Relaxed surfaces of IrSiS (P21/c)

Miller indices refer to the conventional cell with roughly a = 5.9 Å, b = 5.9 Å, c = 6.0 Å, beta = 111.0°. A slab's termination, or an adsorbate's site, needn't be the most stable one. Unless it was free, the lattice is the bulk crystal's, which may come from another functional.

A (100) slab (8 Ir, 8 S and 8 Si atoms), relaxed in r2SCAN+rVV10:
24
Lattice="5.8838 0 0 0 5.9425 0 0 0 23.4279" pbc="T T F"
S 2.327 0.091 7.135
S 0.614 3.062 7.135
Ir 0.037 0.862 7.835
Ir 2.905 3.833 7.835
Si 3.712 1.572 8.088
Si 5.114 4.544 8.088
Si 0.753 1.476 9.911
Si 2.189 4.448 9.911
Ir 2.914 2.256 10.25
Ir 0.028 5.227 10.25
S 5.213 2.936 10.841
S 3.613 5.907 10.841
S 2.271 2.197 12.587
S 0.671 5.169 12.587
Ir 5.856 2.877 13.178
Ir 2.97 5.849 13.178
Si 5.13 0.685 13.517
Si 3.695 3.657 13.517
Si 2.172 0.59 15.34
Si 0.77 3.561 15.34
Ir 5.846 1.3 15.593
Ir 2.979 4.271 15.593
S 3.556 2.071 16.292
S 5.269 5.042 16.292
